Relaxed structures from a DFT study of a free-standing (-101) film of 8 cation layers cut from monoclinic (P21/c) ZrO2; at -1.5% biaxial strain, bare

They can include metastable forms, forms that only their symmetry keeps from distorting, and reference structures, such as a clean host or a free molecule. Many lattices were held, and may come from another functional. Learned potentials proposed many of the starting structures, and made any amorphous part.

A bulk crystal (ZrO2), relaxed in r2SCAN+rVV10 with the lattice of the film's plane held:
{"group": "P2_1/c", "cell": {"a": 5.176, "b": 5.155, "c": 5.315, "beta": 101.22}, "sites": [["O", "4e", 0.0666, 0.1688, 0.8433], ["O", "4e", 0.4483, 0.7441, 0.9805], ["Zr", "4e", 0.277, 0.0427, 0.2079]]}

A film (32 O and 16 Zr atoms), relaxed in r2SCAN+rVV10:
48
Lattice="5.1551 0 0 0 6.6583 0 0 0 30.2" pbc="T T F"
O 2.048 4.676 6.992
O 1.377 1.014 7.884
Zr 2.442 2.916 7.892
O 3.856 1.276 8.059
Zr 2.701 6.126 8.26
O 3.762 4.237 8.714
O 1.091 3.133 9.296
Zr 0.184 1.176 9.596
O 1.297 5.879 9.812
O 3.899 6.324 10.157
Zr 4.948 4.412 10.346
O 4.158 2.499 10.749
O 1.597 1.348 11.215
Zr 2.359 6.148 11.772
O 1.321 4.184 11.937
O 3.848 4.611 12.177
Zr 2.792 2.654 12.29
O 3.534 0.759 12.863
O 0.952 6.309 13.269
Zr 0.224 4.392 13.816
O 1.271 2.439 13.96
O 3.887 2.891 14.193
Zr 4.941 0.95 14.366
O 4.204 5.692 14.905
O 1.627 4.581 15.298
Zr 2.364 2.664 15.837
O 1.31 0.723 16.01
O 3.849 1.175 16.243
Zr 2.802 5.883 16.387
O 3.531 3.964 16.933
O 0.957 2.853 17.341
Zr 0.215 0.961 17.914
O 1.271 5.659 18.026
O 3.897 6.088 18.266
Zr 4.936 4.125 18.43
O 4.174 2.264 18.986
O 1.578 1.109 19.459
Zr 2.37 5.854 19.857
O 1.322 3.944 20.046
O 3.875 4.389 20.39
Zr 2.763 2.431 20.607
O 3.674 0.475 20.901
O 1.193 6.029 21.495
Zr 0.125 4.143 21.942
O 1.28 2.335 22.144
Zr 5.021 0.693 22.308
O 3.956 2.593 22.318
O 4.623 5.592 23.208
